Relaxed structures from a DFT study of one Li atom on free-standing monolayer 1H-WS2 with a vacancy of one W and all its six S neighbours

They can include metastable forms and reference structures, such as a clean host or a free molecule. Learned potentials proposed many of the starting structures, and made any amorphous part.

A slab (LiS48W26, net moment 3 μB), relaxed in r2SCAN+rVV10:
75
Lattice="14.2655 8.2362 0 -14.2655 8.2362 0 0 0 17" pbc="T T F"
S -1.55 4.524 6.93
S 1.548 4.524 6.93
S -7.906 4.564 6.946
S 7.904 4.564 6.946
S -9.574 7.316 6.93
S -6.344 7.308 6.949
S -3.158 7.325 6.949
S -0.001 7.345 6.946
S 3.157 7.326 6.949
S 6.342 7.308 6.949
S 9.573 7.316 6.93
S -4.766 10.075 6.949
S 4.764 10.075 6.949
S -3.144 12.869 6.93
S 3.143 12.869 6.93
S -2.918 1.685 6.975
S 2.917 1.685 6.975
S -4.71 4.522 6.957
S 4.708 4.522 6.957
S -7.996 10.054 6.957
S -1.562 10.134 6.957
S 1.56 10.134 6.957
S 7.994 10.054 6.957
S -0.001 13.104 6.975
W -4.64 2.679 8.502
W 4.639 2.679 8.501
W -1.38 2.766 8.497
W 1.378 2.766 8.497
W -9.517 5.494 8.501
W -6.313 5.468 8.506
W -3.143 5.473 8.503
W -0.001 5.485 8.501
W 3.142 5.473 8.503
W 6.312 5.468 8.506
W 9.515 5.494 8.501
W -11.181 8.048 8.497
W 11.179 8.048 8.497
W -7.956 8.222 8.503
W -4.756 8.236 8.507
W 4.754 8.236 8.508
W 7.954 8.222 8.503
W -1.58 8.272 8.506
W 1.578 8.272 8.506
W -6.375 10.969 8.506
W -3.169 11.015 8.503
W 3.167 11.015 8.503
W 6.373 10.969 8.506
W -0.001 11.116 8.501
W -1.707 13.895 8.497
W 1.705 13.895 8.497
Li -0.001 0 9.122
S -2.9 1.674 10.031
S 2.898 1.674 10.031
S -0.001 13.125 10.031
S -4.707 4.519 10.054
S -1.545 4.516 10.07
S 1.543 4.516 10.07
S 4.705 4.519 10.054
S -7.909 4.566 10.062
S 7.908 4.566 10.062
S -9.584 7.316 10.07
S -6.347 7.309 10.064
S -3.157 7.322 10.064
S -0.001 7.34 10.062
S 3.155 7.322 10.064
S 6.346 7.309 10.064
S 9.582 7.316 10.07
S -8 10.053 10.054
S -4.764 10.078 10.064
S -1.561 10.138 10.054
S 1.559 10.138 10.054
S 4.762 10.078 10.064
S 7.999 10.052 10.054
S -3.139 12.878 10.07
S 3.138 12.878 10.07
